Relaxed point defects in La3BiO7 (Cmcm)

Each is one defect in a periodic cell, named by the atoms that it adds and removes. Nearby atoms may have rearranged, and its site needn't be the most stable one. Unless it was free, the lattice is the bulk crystal's, which may come from another functional.

La in place of one O atom (Bi6La19O41, charge +2, atomic moments summing to 0.9 μB), relaxed in r2SCAN:
66
Lattice="3.9279 -5.6015 -7.9964 3.9279 5.6015 -7.9964 7.8558 0 7.9964" pbc="T T T"
La 7.921 -0.011 -11.96
Bi 11.708 -0.018 -12.009
La 6.069 -2.968 -10.072
O 7.897 -1.517 -10.087
O 11.742 0.81 -10.04
O 7.896 1.443 -10.05
La 5.849 2.691 -10.047
O 6.317 4.244 -8.272
O 5.737 -1.463 -8.213
O 10.112 -1.322 -8.184
Bi 11.731 -0.006 -8.07
La 7.855 -0.03 -8.036
Bi 4.206 0.024 -7.902
O 5.769 1.467 -7.923
O 6.304 -4.247 -7.814
O 10.408 1.558 -7.778
O 3.888 -3.974 -6.06
O 4.008 4.268 -6.055
La 5.872 -2.718 -6.045
La 9.978 -2.628 -5.979
O 7.924 -1.489 -6.025
O 11.783 -0.594 -5.982
O 7.918 1.469 -6.049
La 6.024 2.931 -6.034
La 9.675 2.928 -5.966
O 2.75 1.663 -4.414
O 6.207 -4.273 -4.278
O 9.337 -4.228 -4.228
O 5.836 1.422 -4.153
O 10.27 1.42 -4.153
O 2.465 -1.405 -4.067
La 7.908 -0.001 -4.089
O 13.395 1.277 -4.061
Bi 4.211 0.055 -3.951
O 5.74 -1.444 -3.925
Bi 11.749 -0.033 -3.896
O 10.193 -1.41 -3.756
O 6.226 4.221 -3.821
O 13.298 -1.415 -3.748
O 9.284 4.146 -3.655
La 6.002 -3.018 -2.093
O 11.788 -4.122 -1.996
O 7.831 -1.537 -2.041
O 4.022 0.797 -2.004
O 7.845 1.356 -1.976
La 5.852 2.706 -2.01
La 9.733 -2.859 -1.861
O 11.766 0.697 -1.876
La 9.926 2.505 -1.859
O 11.75 4.073 -1.944
O 5.469 -1.425 -0.31
La 7.557 -0.161 -0.282
O 9.176 4.082 -0.284
Bi 3.948 -0.009 0.002
La 0.17 0.057 -0.02
O 9.57 -4.439 0.077
O 9.904 -1.443 0.093
O 5.533 1.354 0.251
O 10.201 1.564 0.361
La 9.645 -3.138 1.965
O 3.948 -0.826 1.988
La 9.728 3.335 1.967
La 9.623 0.087 2.056
O 7.76 -1.392 2.176
O 7.965 1.584 2.293
La 7.333 -0.075 4.289

La in place of one O atom (Bi6La19O41, charge +4, atomic moments summing to 0.8 μB), relaxed in r2SCAN:
66
Lattice="3.9279 -5.6015 -7.9964 3.9279 5.6015 -7.9964 7.8558 0 7.9964" pbc="T T T"
Bi 11.692 -0.021 -11.999
La 7.914 -0.016 -11.941
La 6.032 -2.951 -10.05
O 7.858 -1.518 -10.031
O 11.746 0.803 -10.037
O 7.882 1.442 -10.017
La 5.854 2.676 -10.03
O 6.298 4.237 -8.256
O 5.634 -1.46 -8.169
O 10.117 -1.33 -8.166
Bi 11.736 -0.013 -8.075
Bi 4.133 0.031 -8.029
La 7.866 -0.017 -8.001
O 5.719 1.437 -7.907
O 6.278 -4.237 -7.81
O 10.363 1.517 -7.783
O 3.9 -4.021 -6.056
La 5.862 -2.739 -6.024
La 9.971 -2.623 -5.976
O 7.911 -1.486 -6
O 11.812 -0.603 -6
O 7.892 1.487 -6.022
La 5.992 2.933 -6.03
La 9.674 2.919 -5.981
O 3.992 4.262 -6.044
O 2.842 1.549 -4.419
O 6.201 -4.26 -4.241
O 9.331 -4.223 -4.22
O 5.754 1.366 -4.169
O 10.251 1.409 -4.182
O 2.662 -1.341 -4.1
La 7.941 0.008 -4.085
O 13.409 1.295 -4.077
O 5.625 -1.409 -3.926
Bi 11.758 -0.022 -3.943
O 10.202 -1.397 -3.767
O 13.305 -1.418 -3.766
Bi 4.207 0.069 -3.799
O 6.211 4.209 -3.811
O 9.284 4.153 -3.666
La 5.992 -3.034 -2.053
O 11.778 -4.133 -2.028
O 7.83 -1.531 -2.008
O 11.773 0.753 -1.951
O 7.828 1.379 -1.974
La 5.837 2.746 -1.977
O 11.768 4.069 -2.005
La 9.726 -2.887 -1.932
O 3.986 0.848 -1.932
La 9.917 2.539 -1.91
O 5.44 -1.403 -0.316
La 7.483 -0.114 -0.282
O 9.212 4.083 -0.27
La 0.157 0.041 -0.034
O 9.552 -4.408 0.052
O 10.183 -1.39 0.069
Bi 3.916 -0.006 0.057
O 5.511 1.354 0.274
O 10.359 1.538 0.36
La 9.696 -3.171 1.945
O 3.933 -0.835 2.012
La 9.629 0.052 2.05
La 9.746 3.328 1.966
O 7.825 -1.42 2.123
O 8.004 1.567 2.22
La 7.316 -0.068 4.263

La in place of one Bi atom (Bi5La19O42, charge -2), relaxed in r2SCAN:
66
Lattice="3.9279 -5.6015 -7.9964 3.9279 5.6015 -7.9964 7.8558 0 7.9964" pbc="T T T"
La 7.848 -0.015 -12.028
O 7.895 -1.517 -10.09
O 7.877 1.426 -10.075
La 6.043 -2.942 -9.963
O 11.778 0.78 -9.992
La 5.789 2.643 -9.997
O 10.259 -1.428 -8.234
O 6.274 4.248 -8.233
O 5.797 -1.461 -8.136
La 3.928 0.001 -7.997
La 7.76 -0.003 -8.006
Bi 11.784 -0.006 -7.992
O 5.791 1.454 -7.875
O 6.275 -4.246 -7.771
O 10.26 1.413 -7.762
La 6.041 2.938 -6.057
O 3.944 -4.115 -6.028
La 5.801 -2.65 -6
La 9.927 -2.628 -5.976
O 11.77 -0.797 -5.992
O 7.88 1.518 -5.959
La 9.709 2.978 -5.999
O 3.924 4.113 -6.031
O 7.883 -1.437 -5.947
O 3.933 -0.991 -5.881
O 13.41 1.347 -4.28
O 2.395 1.385 -4.264
O 5.478 1.364 -4.274
O 10.193 1.384 -4.291
O 6.275 -4.239 -4.218
O 9.385 -4.185 -4.213
Bi 3.926 -0.04 -3.996
La 7.856 -0.001 -3.999
Bi 11.786 0.039 -4.002
O 6.326 4.185 -3.786
O 9.435 4.237 -3.781
O 5.519 -1.386 -3.708
O 10.235 -1.366 -3.724
O 13.317 -1.386 -3.734
O 2.3 -1.346 -3.718
O 11.779 0.989 -2.117
O 7.83 1.437 -2.051
O 11.789 -4.113 -1.967
La 6.003 -2.979 -1.999
O 7.832 -1.52 -2.039
O 3.941 0.796 -2.006
La 5.783 2.626 -2.021
La 9.913 2.649 -1.999
O 11.767 4.114 -1.971
La 9.67 -2.94 -1.941
O 5.447 -1.418 -0.238
O 9.438 4.246 -0.227
O 9.924 -1.456 -0.124
La 0 -0.001 -0.002
Bi 3.928 0.005 -0.006
La 7.953 -0.001 0.008
O 9.914 1.46 0.139
O 9.435 -4.248 0.236
O 5.456 1.423 0.235
La 9.92 -2.644 2
O 3.934 -0.782 1.994
La 9.67 2.943 1.966
O 7.835 -1.426 2.077
O 7.818 1.516 2.092
Bi 3.928 0 3.997
La 7.863 0.014 4.031

La in place of one Bi atom (Bi5La19O42, charge -1, atomic moments summing to 0.9 μB), loosely relaxed in r2SCAN:
66
Lattice="3.9279 -5.6015 -7.9964 3.9279 5.6015 -7.9964 7.8558 0 7.9964" pbc="T T T"
La 7.846 -0.018 -12.013
O 7.89 -1.52 -10.077
O 7.872 1.426 -10.054
La 6.038 -2.954 -9.979
O 11.786 0.782 -9.993
La 5.791 2.643 -10.01
O 10.268 -1.428 -8.237
O 6.261 4.238 -8.225
O 5.779 -1.456 -8.132
La 3.928 0 -7.996
La 7.798 -0.014 -8.005
Bi 11.789 -0.004 -7.993
O 5.77 1.436 -7.86
O 6.26 -4.249 -7.771
O 10.268 1.414 -7.761
O 3.943 -4.111 -6.022
La 5.802 -2.654 -5.983
La 9.93 -2.623 -5.981
O 7.878 -1.438 -5.953
O 11.779 -0.794 -5.995
O 7.869 1.516 -5.981
La 6.029 2.957 -6.023
La 9.709 2.98 -6.003
O 3.922 4.122 -6.021
O 3.931 -0.993 -5.882
O 13.413 1.346 -4.278
O 2.395 1.381 -4.267
O 5.482 1.361 -4.267
O 10.186 1.385 -4.293
O 6.266 -4.246 -4.211
O 9.384 -4.184 -4.222
Bi 3.929 -0.043 -3.992
La 7.856 0 -3.999
Bi 11.783 0.041 -4.006
O 6.327 4.183 -3.776
O 9.445 4.243 -3.787
O 5.526 -1.387 -3.705
O 10.23 -1.363 -3.731
O 13.316 -1.384 -3.73
O 2.296 -1.346 -3.72
O 11.78 0.989 -2.115
O 11.792 -4.122 -1.977
La 6.005 -2.982 -1.995
La 9.682 -2.959 -1.975
O 7.843 -1.518 -2.015
O 3.933 0.792 -2.003
O 7.834 1.438 -2.046
La 5.781 2.622 -2.017
La 9.912 2.652 -2.016
O 11.769 4.11 -1.976
O 5.441 -1.418 -0.238
O 9.454 4.249 -0.227
O 9.943 -1.435 -0.139
La 0 0 -0.001
Bi 3.923 0.003 -0.005
La 7.913 0.015 0.007
O 9.932 1.455 0.134
O 9.45 -4.239 0.227
O 5.446 1.425 0.238
La 9.917 -2.646 2.012
O 3.926 -0.784 1.994
La 9.675 2.954 1.982
O 7.84 -1.424 2.056
O 7.823 1.519 2.079
Bi 3.928 -0.001 3.997
La 7.864 0.019 4.016

Bi in place of one O atom (Bi7La18O41, charge +1), relaxed in r2SCAN:
66
Lattice="3.9279 -5.6015 -7.9964 3.9279 5.6015 -7.9964 7.8558 0 7.9964" pbc="T T T"
La 7.968 0.026 -11.951
La 6.071 -2.984 -10.074
O 7.907 -1.509 -10.129
O 7.876 1.476 -10.08
O 11.794 0.814 -10.034
La 5.791 2.686 -10.047
O 5.813 -1.495 -8.202
O 10.176 -1.379 -8.222
O 6.285 4.213 -8.245
La 4.05 -5.511 -7.977
Bi 4.218 -0.036 -7.957
La 7.885 -0.005 -8.043
Bi 11.723 0.022 -8.049
O 5.799 1.412 -7.891
O 6.273 -4.288 -7.835
O 10.25 1.465 -7.822
La 5.976 -2.75 -6.051
O 3.933 -3.867 -6.036
La 9.986 -2.645 -5.991
O 7.996 -1.465 -6.041
O 11.682 -0.629 -5.978
O 7.906 1.48 -6.022
La 6.014 2.906 -6.026
La 9.675 2.914 -5.977
O 4.017 4.321 -5.998
O 2.536 1.707 -4.412
O 6.265 -4.32 -4.283
O 9.414 -4.258 -4.25
O 13.368 1.284 -4.176
O 5.781 1.404 -4.159
La 7.876 -0.014 -4.064
O 10.231 1.451 -4.125
O 5.787 -1.498 -3.955
Bi 4.178 -0.021 -3.993
Bi 7.865 5.554 -4.007
O 1.958 -1.339 -3.87
Bi 11.717 0.011 -3.913
O 10.176 -1.395 -3.761
O 6.31 4.194 -3.79
O 13.226 -1.394 -3.687
O 9.375 4.123 -3.661
La 6.019 -3.02 -2.126
O 7.822 -1.561 -2.056
O 11.791 -4.156 -1.978
O 4.001 0.763 -2.024
La 5.832 2.656 -2.025
La 9.73 -2.879 -1.895
O 11.775 0.767 -1.903
O 7.847 1.358 -1.941
La 9.891 2.521 -1.81
O 11.691 4.059 -1.816
O 5.451 -1.457 -0.322
La 7.555 -0.218 -0.227
O 9.266 4.187 -0.24
O 9.884 -1.364 -0.074
Bi 3.924 -0.046 -0.018
O 9.462 -4.314 0.206
O 5.47 1.348 0.259
O 10.392 1.687 0.473
La 9.727 -2.864 2.021
O 7.722 -1.363 2.03
O 3.957 -0.853 1.984
Bi 9.716 0.313 2.033
O 8.005 1.539 2.016
La 9.729 3.456 2.026
La 7.543 -0.212 4.31

Bi in place of one O atom (Bi7La18O41, charge +3), relaxed in r2SCAN:
66
Lattice="3.9279 -5.6015 -7.9964 3.9279 5.6015 -7.9964 7.8558 0 7.9964" pbc="T T T"
La 7.804 0.033 -12.054
La 5.953 -2.97 -10.009
O 7.827 -1.476 -10.001
O 11.823 0.665 -9.991
O 7.794 1.446 -10.034
La 5.722 2.666 -9.966
O 5.496 -1.402 -8.237
O 10.222 -1.323 -8.186
O 6.173 4.253 -8.173
La 7.637 -0.033 -8.056
La 15.696 0 -7.972
Bi 11.869 -0.027 -7.941
O 6.2 -4.169 -7.713
O 5.476 1.341 -7.737
O 10.458 1.486 -7.727
O 7.949 1.565 -6.219
O 7.859 -1.431 -6.088
O 3.876 -0.929 -6.057
La 9.737 3.083 -6.088
O 3.918 -4.063 -5.961
La 5.771 -2.677 -6.025
La 9.934 -2.677 -6.033
O 11.794 -0.798 -5.963
O 3.972 4.154 -5.973
La 5.997 2.883 -5.946
La 8.315 0.161 -4.411
O 10.342 1.476 -4.312
O 6.258 -4.184 -4.191
O 9.396 -4.212 -4.249
O 2.333 1.395 -4.214
O 13.409 1.36 -4.193
O 6.02 1.194 -4.052
Bi 3.668 -0.151 -3.995
Bi 11.849 0.007 -3.976
O 2.001 -1.442 -3.829
O 10.27 -1.37 -3.78
O 13.405 -1.374 -3.758
O 9.359 4.17 -3.792
O 6.228 4.279 -3.823
O 7.545 -1.655 -2.67
Bi 6.156 -0.088 -2.158
O 11.702 -4.132 -2.008
La 9.676 -2.964 -2.049
O 11.741 0.807 -1.983
La 9.923 2.658 -1.987
La 5.777 2.945 -1.994
La 5.99 -3.366 -1.885
O 3.849 0.953 -1.894
O 7.89 1.259 -1.886
O 11.696 4.085 -1.933
O 5.245 -1.532 -0.417
O 10.103 -1.341 -0.3
O 9.425 4.138 -0.171
Bi 3.804 0.029 0.038
Bi 11.764 -0.043 -0.003
O 9.517 -4.252 0.163
O 5.581 1.235 0.208
O 10.268 1.412 0.317
La 8.177 0.195 0.357
La 9.865 -2.714 1.986
O 7.847 -1.377 1.997
O 3.91 -0.795 1.982
O 7.893 1.576 2.1
La 9.762 3.03 2.075
Bi 3.917 0.009 3.965
La 7.776 -0.046 4.093

Bi in place of one O atom (Bi7La18O41, charge +5), relaxed in r2SCAN:
66
Lattice="3.9279 -5.6015 -7.9964 3.9279 5.6015 -7.9964 7.8558 0 7.9964" pbc="T T T"
La 7.424 -0.029 -11.589
O 11.742 0.746 -9.993
La 5.694 2.688 -9.957
La 5.921 -2.934 -9.886
O 7.817 -1.572 -9.927
O 7.755 1.411 -9.893
O 10.253 -1.461 -8.22
O 5.613 -1.006 -8.156
O 6.236 4.33 -8.233
La 8.153 -0.096 -7.974
Bi 11.813 -0.078 -7.966
O 10.277 1.337 -7.781
O 4.636 1.975 -7.608
O 6.408 -4.14 -7.538
O 7.831 1.434 -6.123
La 9.883 -2.775 -5.974
La 5.76 -2.163 -6.013
O 7.92 -1.433 -5.98
O 11.841 -0.925 -6.002
O 3.785 -0.653 -5.979
La 6.1 2.708 -5.995
La 9.763 2.89 -6.016
Bi 5.639 -5.374 -5.944
O 4.057 -3.968 -5.657
O 6.65 -4.118 -4.552
O 10.157 1.265 -4.269
O 9.631 -4.439 -4.159
O 13.293 1.342 -4.203
O 2.305 1.424 -4.167
O 5.426 1.413 -4.224
Bi 11.737 -0.083 -4.029
Bi 3.861 0.028 -3.953
La 7.937 -0.076 -3.943
O 6.107 4.438 -3.906
Bi 7.996 5.514 -3.912
O 10.195 -1.483 -3.795
O 9.143 3.848 -3.806
O 13.345 -1.451 -3.74
O 2.346 -1.407 -3.737
O 5.468 -1.333 -3.749
O 11.664 4.066 -2.181
La 5.988 -2.989 -2.061
O 7.782 1.357 -2.066
La 5.811 2.643 -2.061
O 11.799 -4.24 -1.992
La 9.703 -2.992 -2.006
O 7.837 -1.595 -2.019
O 11.801 0.746 -2.026
O 3.845 0.886 -1.981
La 9.87 2.456 -2.038
La 11.495 5.423 -0.434
O 5.474 -1.525 -0.268
O 9.453 4.113 -0.267
O 10.401 -1.587 -0.235
La 7.773 -0.077 -0.065
Bi 4.033 -0.048 -0.111
Bi 11.649 0.068 -0.014
O 9.855 1.167 0.093
O 5.585 1.304 0.142
O 9.503 -4.343 0.213
La 9.67 2.749 1.906
La 9.921 -2.677 1.999
O 7.87 -1.484 1.977
O 3.891 -0.718 1.96
O 7.894 1.523 1.99
La 7.983 0.004 3.897

Bi in place of one O atom (Bi7La18O41, charge +7), loosely relaxed in r2SCAN:
66
Lattice="3.9279 -5.6015 -7.9964 3.9279 5.6015 -7.9964 7.8558 0 7.9964" pbc="T T T"
La 7.764 -0.002 -12.09
La 5.914 -2.903 -10.009
O 7.836 -1.578 -9.994
O 11.632 0.579 -10.005
La 5.818 2.613 -9.974
O 7.774 1.249 -9.925
O 5.459 -1.392 -8.173
O 6.121 4.3 -8.179
O 10.051 -1.151 -8.024
La 7.632 -0.07 -7.959
La 15.631 0.018 -8.028
Bi 11.81 0.054 -7.927
O 6.286 -4.038 -7.797
O 5.486 1.385 -7.775
O 10.473 1.637 -7.781
O 3.933 -4.142 -6.077
O 7.895 1.582 -6.063
La 5.984 3.005 -6.097
La 5.706 -2.618 -5.955
La 9.911 -2.63 -6.005
O 7.82 -1.484 -5.959
O 3.799 -0.802 -6.014
O 11.797 -0.76 -5.969
La 9.776 3.036 -6.035
O 3.914 4.121 -6.013
La 8.298 0.107 -4.319
O 10.314 1.474 -4.295
O 6.263 -4.172 -4.235
O 9.352 -4.175 -4.213
O 2.133 1.206 -4.181
O 13.404 1.402 -4.187
Bi 7.811 -5.58 -4.06
Bi 3.666 -0.096 -4.073
Bi 11.837 0.024 -3.985
O 5.756 0.26 -4.02
O 6.193 4.258 -3.977
O 10.239 -1.363 -3.789
O 13.395 -1.368 -3.785
O 9.328 4.207 -3.79
O 3.633 -2.028 -3.519
O 7.499 -1.428 -2.185
O 4.017 0.785 -2.083
O 11.806 4.088 -2.144
O 11.629 -4.069 -1.993
La 5.855 -3.356 -1.992
La 9.616 -2.921 -2.002
O 11.757 0.824 -2.008
O 7.681 1.376 -2.023
La 9.985 2.707 -2.028
Bi 6.08 0.039 -1.902
La 5.946 3.262 -1.92
O 5.153 -1.391 -0.626
O 10.177 -1.35 -0.261
O 9.326 4.169 -0.24
Bi 11.78 0.012 -0.048
O 5.637 1.183 -0.048
O 9.507 -4.231 0.139
Bi 3.714 0.068 0.06
O 10.267 1.443 0.272
La 8.292 0.127 0.397
O 4.012 -0.764 1.928
La 9.914 -2.799 1.953
O 7.838 1.588 2.048
La 9.704 3.063 2.011
O 7.955 -1.36 2.115
La 7.547 0.099 4.06

Bi in place of one O atom (Bi7La18O41, charge -1), loosely relaxed in r2SCAN:
66
Lattice="3.9279 -5.6015 -7.9964 3.9279 5.6015 -7.9964 7.8558 0 7.9964" pbc="T T T"
La 7.832 -0.007 -15.921
La 7.836 0.084 -12.017
La 5.965 -2.902 -9.957
O 11.834 0.631 -10.008
O 7.865 -1.332 -9.942
O 7.731 1.616 -9.868
La 5.619 2.694 -9.921
O 10.747 -1.805 -8.303
O 5.439 -1.384 -8.215
O 5.822 4.193 -8.096
Bi 11.84 -0.077 -7.974
La 7.579 0.049 -8.036
O 10.057 1.006 -7.764
O 6.288 -4.196 -7.651
O 5.433 1.332 -7.704
O 7.889 -1.455 -6.19
O 7.927 1.603 -6.218
La 9.845 3.004 -6.166
O 7.958 4.472 -6.241
O 3.856 -4.043 -6.085
La 9.927 -2.772 -6.075
La 5.777 -2.688 -5.963
O 3.887 -0.877 -6.011
La 6.004 2.959 -5.953
O 11.737 -0.795 -5.945
O 3.895 4.189 -5.873
La 8.258 0.16 -4.453
O 10.325 1.491 -4.31
O 2.209 1.425 -4.206
O 13.374 1.382 -4.176
O 9.727 -4.117 -4.105
O 5.763 -4.037 -4.1
O 6.055 1.207 -4.087
Bi 11.802 0.029 -3.957
Bi 3.7 0.018 -3.944
O 6.078 4.278 -3.908
O 9.372 4.104 -3.842
O 2.111 -1.405 -3.7
O 13.342 -1.355 -3.708
O 10.221 -1.308 -3.7
O 7.308 -1.712 -3.17
Bi 6.179 -0.253 -2.086
O 3.915 1.368 -2.066
La 5.75 2.871 -2.133
La 9.642 -2.972 -2.049
O 11.671 0.844 -1.964
O 7.935 1.014 -1.956
La 9.81 2.742 -1.993
O 11.599 4.091 -2.011
O 11.686 -4.067 -1.86
La 6.033 -3.463 -1.921
O 6.61 -1.65 -0.386
O 10.096 -1.335 -0.266
Bi 3.755 -0.097 -0.137
O 9.619 4.302 -0.103
Bi 11.715 -0.018 0.026
O 5.728 1.166 0.21
O 9.209 -4.07 0.272
O 10.258 1.469 0.338
La 8.102 0.165 0.415
La 9.893 -2.636 2.073
O 7.916 1.609 2.117
La 9.723 3.078 2.092
O 7.9 -1.344 2.189
Bi 3.956 0.025 3.753
La 7.747 0.035 4.135

Bi in place of one O atom (Bi7La18O41, charge -3), loosely relaxed in r2SCAN:
66
Lattice="3.9279 -5.6015 -7.9964 3.9279 5.6015 -7.9964 7.8558 0 7.9964" pbc="T T T"
La 7.766 -0.007 -12.037
O 5.845 -1.421 -11.843
La 6.027 -2.961 -10.054
O 11.781 0.577 -9.995
O 7.737 1.297 -9.976
O 7.917 -1.528 -9.926
La 5.88 2.81 -9.905
O 5.579 -1.299 -8.355
O 10.252 -1.529 -8.176
O 5.918 4.335 -8.07
La 7.764 -0.091 -8.023
Bi 11.798 -0.098 -7.951
Bi 4.042 0.064 -8.019
O 5.818 -4.073 -7.927
O 10.185 1.229 -7.743
O 5.649 1.345 -7.68
La 5.681 -2.667 -6.155
O 7.979 1.479 -6.169
O 7.791 -1.523 -6.102
O 3.911 -0.903 -6.098
O 7.985 4.28 -6.12
O 3.858 -4.112 -5.968
O 11.742 -0.833 -5.956
La 9.833 2.942 -6.019
La 6.012 2.95 -5.963
O 3.927 4.18 -6.024
La 9.94 -2.647 -5.887
La 8.152 0.24 -4.325
O 10.178 1.475 -4.257
O 2.271 1.368 -4.238
O 5.878 1.405 -4.168
O 13.406 1.42 -4.164
O 9.736 -4.186 -4.148
O 6.083 -3.676 -4.113
Bi 3.779 -0.021 -4.006
O 6.043 4.37 -3.896
O 9.697 -1.457 -3.85
O 2.143 -1.415 -3.813
Bi 11.84 -0.047 -3.807
O 9.515 4.191 -3.825
La 5.869 2.887 -2.17
La 9.99 2.721 -2.056
O 11.688 -4.05 -2.033
La 9.617 -2.984 -2.048
Bi 6.099 -0.251 -1.951
O 8.02 1.293 -2.03
O 11.76 4.182 -2
La 5.92 -3.437 -1.9
O 4.036 1.133 -1.945
O 11.853 1.149 -1.836
O 7.552 -1.734 -1.256
O 4.514 -1.577 -1.162
O 10.359 -1.295 -0.473
O 9.455 4.169 -0.207
O 6.091 0.716 -0.099
La 11.734 -5.553 -0.01
Bi 3.659 0.07 0.145
O 9.344 -4.209 0.262
La 8.377 0.138 0.276
O 10.398 1.452 0.436
O 7.915 -1.383 2.011
O 7.904 1.614 2.015
La 9.881 -2.727 2.099
La 9.75 3.078 2.07
Bi 3.986 0.038 3.787
La 7.788 0.028 4.057

Bi in place of one O atom (Bi7La18O41, charge +2, atomic moments summing to 0.9 μB), relaxed in r2SCAN:
66
Lattice="3.9279 -5.6015 -7.9964 3.9279 5.6015 -7.9964 7.8558 0 7.9964" pbc="T T T"
La 7.95 0.006 -11.956
La 6.058 -2.956 -10.052
O 7.902 -1.513 -10.104
O 7.877 1.438 -10.059
O 11.774 0.812 -10.032
La 5.821 2.662 -10.015
O 5.792 -1.483 -8.191
O 10.176 -1.372 -8.205
O 6.284 4.225 -8.241
La 4.053 -5.53 -7.999
La 7.892 -0.014 -8.029
Bi 11.735 0.018 -8.05
Bi 4.216 -0.019 -7.948
O 5.787 1.423 -7.887
O 6.272 -4.276 -7.831
O 10.28 1.481 -7.812
O 3.931 -3.931 -6.055
La 5.947 -2.75 -6.051
La 9.981 -2.642 -5.985
O 7.977 -1.476 -6.016
O 11.712 -0.635 -5.982
O 7.912 1.493 -6.019
La 6.022 2.925 -6.029
La 9.692 2.918 -5.971
O 4.003 4.288 -6.016
O 2.598 1.63 -4.403
O 6.256 -4.297 -4.273
O 9.405 -4.256 -4.233
O 13.341 1.33 -4.152
O 5.749 1.394 -4.172
La 7.892 0.005 -4.077
O 10.215 1.423 -4.136
O 5.657 -1.479 -3.963
Bi 7.838 5.563 -4.002
O 2.35 -1.358 -3.861
Bi 4.125 0.011 -3.926
Bi 11.73 0.005 -3.917
O 10.198 -1.404 -3.76
O 6.28 4.2 -3.801
O 13.282 -1.378 -3.725
O 9.356 4.141 -3.664
La 5.992 -3.032 -2.108
O 7.788 -1.547 -2.098
O 11.778 -4.133 -1.986
O 3.997 0.803 -1.995
O 7.844 1.366 -1.963
La 5.832 2.679 -2.009
La 9.709 -2.863 -1.893
O 11.78 0.751 -1.901
O 11.735 4.067 -1.917
La 9.905 2.531 -1.846
O 5.442 -1.447 -0.324
La 7.539 -0.203 -0.269
O 9.29 4.19 -0.255
O 9.84 -1.357 -0.055
Bi 3.923 -0.032 0.002
O 9.481 -4.319 0.176
O 5.485 1.349 0.265
O 10.288 1.633 0.428
La 9.753 -2.917 1.994
O 3.963 -0.843 1.993
Bi 9.685 0.25 1.992
La 9.729 3.416 1.999
O 7.77 -1.355 2.105
O 8.004 1.521 2.101
La 7.461 -0.125 4.28

Bi in place of one O atom (Bi7La18O41, charge +4, atomic moments summing to 0.9 μB), relaxed in r2SCAN:
66
Lattice="3.9279 -5.6015 -7.9964 3.9279 5.6015 -7.9964 7.8558 0 7.9964" pbc="T T T"
La 7.787 0.03 -12.065
La 5.974 -2.978 -10.029
O 7.832 -1.475 -10.009
O 11.812 0.641 -9.992
O 7.795 1.447 -10.029
La 5.715 2.651 -9.972
O 5.484 -1.414 -8.251
O 6.22 4.242 -8.176
O 10.158 -1.242 -8.146
La 7.614 -0.04 -8.052
La 15.683 0.004 -7.973
Bi 11.866 -0.014 -7.927
O 6.196 -4.163 -7.753
O 5.465 1.335 -7.735
O 10.525 1.563 -7.734
O 7.937 1.567 -6.212
O 7.85 -1.441 -6.082
O 3.869 -0.944 -6.06
La 9.752 3.067 -6.069
O 3.918 -4.064 -5.959
La 5.765 -2.678 -6.032
La 9.94 -2.67 -6.02
O 11.791 -0.8 -5.956
La 5.989 2.901 -5.982
O 3.975 4.158 -5.987
La 8.307 0.141 -4.412
O 10.334 1.471 -4.309
O 6.276 -4.194 -4.208
O 9.397 -4.207 -4.241
O 13.408 1.341 -4.19
O 2.367 1.371 -4.204
Bi 3.656 -0.211 -4.013
Bi 11.84 -0.003 -3.969
O 6.008 1.118 -3.991
O 6.242 4.266 -3.864
O 1.971 -1.462 -3.839
O 10.25 -1.375 -3.771
O 13.393 -1.391 -3.753
O 9.365 4.165 -3.788
O 7.439 -1.588 -2.689
Bi 6.133 -0.012 -2.108
O 11.7 -4.114 -2.009
La 9.685 -2.976 -2.039
O 11.733 0.802 -1.983
La 9.928 2.654 -1.979
La 5.82 3.041 -1.97
La 5.989 -3.389 -1.917
O 3.978 0.938 -1.895
O 11.689 4.085 -1.908
O 7.853 1.281 -1.845
O 5.286 -1.439 -0.542
O 10.093 -1.351 -0.299
O 9.377 4.112 -0.17
Bi 11.757 -0.053 -0.011
Bi 3.803 0.056 0.059
O 9.549 -4.279 0.152
O 5.612 1.226 0.197
O 10.27 1.405 0.321
La 8.19 0.19 0.389
La 9.848 -2.739 1.983
O 7.839 -1.378 2.013
O 3.949 -0.806 1.966
O 7.898 1.574 2.126
La 9.769 3.021 2.079
Bi 3.931 0.005 3.958
La 7.767 -0.05 4.098

Bi in place of one O atom (Bi7La18O41, charge +6, atomic moments summing to 0.9 μB), loosely relaxed in r2SCAN:
66
Lattice="3.9279 -5.6015 -7.9964 3.9279 5.6015 -7.9964 7.8558 0 7.9964" pbc="T T T"
La 7.766 -0.013 -12.075
Bi 11.727 0.004 -12.033
La 5.89 -2.938 -9.995
O 7.791 -1.578 -9.993
O 11.726 0.677 -10.013
La 5.854 2.642 -9.976
O 7.754 1.243 -9.947
O 5.44 -1.415 -8.166
O 6.147 4.26 -8.161
O 10.109 -1.229 -8.121
La 7.632 -0.079 -7.985
Bi 11.816 0.029 -7.963
La 15.655 0.009 -8.016
O 6.233 -4.102 -7.768
O 5.496 1.373 -7.795
O 10.445 1.574 -7.767
O 3.908 -4.14 -6.062
O 7.914 1.575 -6.105
La 9.765 3.05 -6.058
La 9.891 -2.63 -6.03
O 7.803 -1.461 -5.979
O 3.805 -0.837 -5.994
O 11.791 -0.75 -5.985
La 5.98 2.945 -6.039
O 3.922 4.116 -5.999
La 5.707 -2.664 -5.948
O 9.344 -4.19 -4.251
La 8.281 0.131 -4.329
O 10.307 1.476 -4.294
O 6.214 -4.228 -4.223
O 2.105 1.187 -4.213
O 13.403 1.43 -4.191
Bi 3.739 0.01 -4.087
O 5.666 0.847 -4.119
Bi 11.836 0.037 -3.991
O 6.206 4.224 -3.897
O 13.382 -1.364 -3.779
O 10.235 -1.346 -3.803
O 9.336 4.201 -3.778
O 3.922 -1.89 -3.383
O 7.481 -1.562 -2.483
O 11.833 4.087 -2.151
O 11.623 -4.085 -1.999
La 5.846 -3.349 -1.974
La 9.603 -2.92 -2.036
Bi 6.09 -0.044 -1.958
O 3.891 0.794 -2.035
O 11.769 0.827 -2.004
La 9.988 2.692 -2.023
O 7.797 1.313 -1.936
La 5.833 3.075 -1.949
O 5.259 -1.435 -0.445
O 10.145 -1.331 -0.269
O 9.388 4.186 -0.23
Bi 11.776 0.003 -0.041
O 5.56 1.231 0.04
O 9.498 -4.224 0.131
Bi 3.74 0.045 0.071
O 10.282 1.445 0.305
La 8.258 0.17 0.4
La 9.893 -2.796 1.911
O 3.95 -0.792 1.968
La 9.7 3.078 2.024
O 7.948 -1.358 2.111
O 7.833 1.61 2.054
La 7.541 0.088 4.056
